Relaxed surfaces of HfSn2O4 (P42/mbc)

Miller indices refer to the conventional cell with roughly a = 8.7 Å, c = 6.3 Å. A slab's termination, or an adsorbate's site, needn't be the most stable one. Unless it was free, the lattice is the bulk crystal's, which may come from another functional.

A (100) slab (8 Hf, 32 O and 16 Sn atoms), relaxed in r2SCAN:
56
Lattice="6.2717 0 0 0 8.7656 0 0 0 33.9814" pbc="T T F"
Sn 3.136 3.618 7.71
O 1.553 2.98 8.927
O 4.718 2.98 8.927
O 3.136 5.106 9.298
Sn 0 1.673 9.402
O 0 5.516 9.82
Hf 1.569 4.472 10.455
Hf 4.703 4.472 10.455
O 0 3.116 11.163
O 3.136 3.489 11.542
Sn 0 7.237 11.737
Sn 3.136 1.361 11.85
O 1.589 5.833 12.011
O 4.683 5.833 12.011
O 1.574 1.421 13.287
O 4.698 1.421 13.287
Sn 0 2.831 13.418
Sn 3.136 5.672 13.446
O 3.136 7.834 13.767
O 0 7.668 13.939
Hf 1.567 8.721 14.798
Hf 4.705 8.721 14.798
O 0 1.06 15.657
O 3.136 0.847 15.864
Sn 0 5.816 16.155
Sn 3.136 2.996 16.262
O 1.562 7.252 16.288
O 4.71 7.252 16.288
O 1.562 2.87 17.693
O 4.71 2.87 17.693
Sn 3.136 7.379 17.719
Sn 0 1.433 17.827
O 3.136 5.23 18.117
O 0 5.443 18.324
Hf 1.567 4.339 19.183
Hf 4.705 4.339 19.183
O 0 3.285 20.042
O 3.136 3.451 20.214
Sn 3.136 1.289 20.535
Sn 0 7.214 20.564
O 1.574 5.804 20.694
O 4.698 5.804 20.694
O 1.589 1.451 21.97
O 4.683 1.451 21.97
Sn 3.136 5.743 22.132
Sn 0 2.854 22.244
O 3.136 7.871 22.439
O 0 7.499 22.819
Hf 1.569 0.09 23.527
Hf 4.703 0.09 23.527
O 0 1.133 24.161
Sn 0 6.055 24.58
O 3.136 0.723 24.683
O 1.553 7.363 25.055
O 4.718 7.363 25.055
Sn 3.136 8.001 26.272

A (110) slab (8 Hf, 32 O and 16 Sn atoms), relaxed in r2SCAN with the first 16 atoms held:
56
Lattice="6.2717 0 0 0 12.3964 0 0 0 27.2205" pbc="T T F"
Sn 0 0.088 11.625
Sn 3.136 6.11 11.625
O 0 2.972 11.887
O 3.136 3.226 11.887
O 1.568 9.297 12.607
O 4.704 9.297 12.607
Sn 0 8.184 13.522
Sn 3.136 10.411 13.522
Sn 3.136 1.986 13.698
Sn 0 4.213 13.698
O 1.568 3.099 14.614
O 4.704 3.099 14.614
O 3.136 9.17 15.334
O 0 9.424 15.334
Sn 3.136 6.286 15.596
Sn 0 12.308 15.596
Sn 3.136 8.002 7.905
Sn 0 10.592 7.905
O 1.568 9.297 8.411
O 4.704 9.297 8.411
O 3.136 2.679 9.233
O 0 3.519 9.233
Sn 3.136 0.368 9.304
Sn 0 5.83 9.304
O 3.136 7.905 10.163
O 0 10.69 10.163
O 1.503 0.982 10.503
O 4.769 0.982 10.503
Hf 1.568 3.099 10.458
Hf 4.704 3.099 10.458
O 1.633 5.217 10.503
O 4.639 5.217 10.503
Hf 1.568 9.297 10.547
Hf 4.704 9.297 10.547
O 0 7.979 10.666
O 3.136 10.616 10.666
O 3.136 1.781 16.555
O 0 4.418 16.555
Hf 1.568 3.099 16.673
Hf 4.704 3.099 16.673
O 1.633 7.18 16.718
O 4.639 7.18 16.718
O 1.503 11.415 16.718
O 4.769 11.415 16.718
Hf 1.568 9.297 16.763
Hf 4.704 9.297 16.763
O 0 1.706 17.057
O 3.136 4.492 17.057
Sn 0 6.566 17.916
Sn 3.136 12.028 17.916
O 0 8.878 17.988
O 3.136 9.717 17.988
O 1.568 3.099 18.81
O 4.704 3.099 18.81
Sn 0 1.804 19.316
Sn 3.136 4.394 19.316
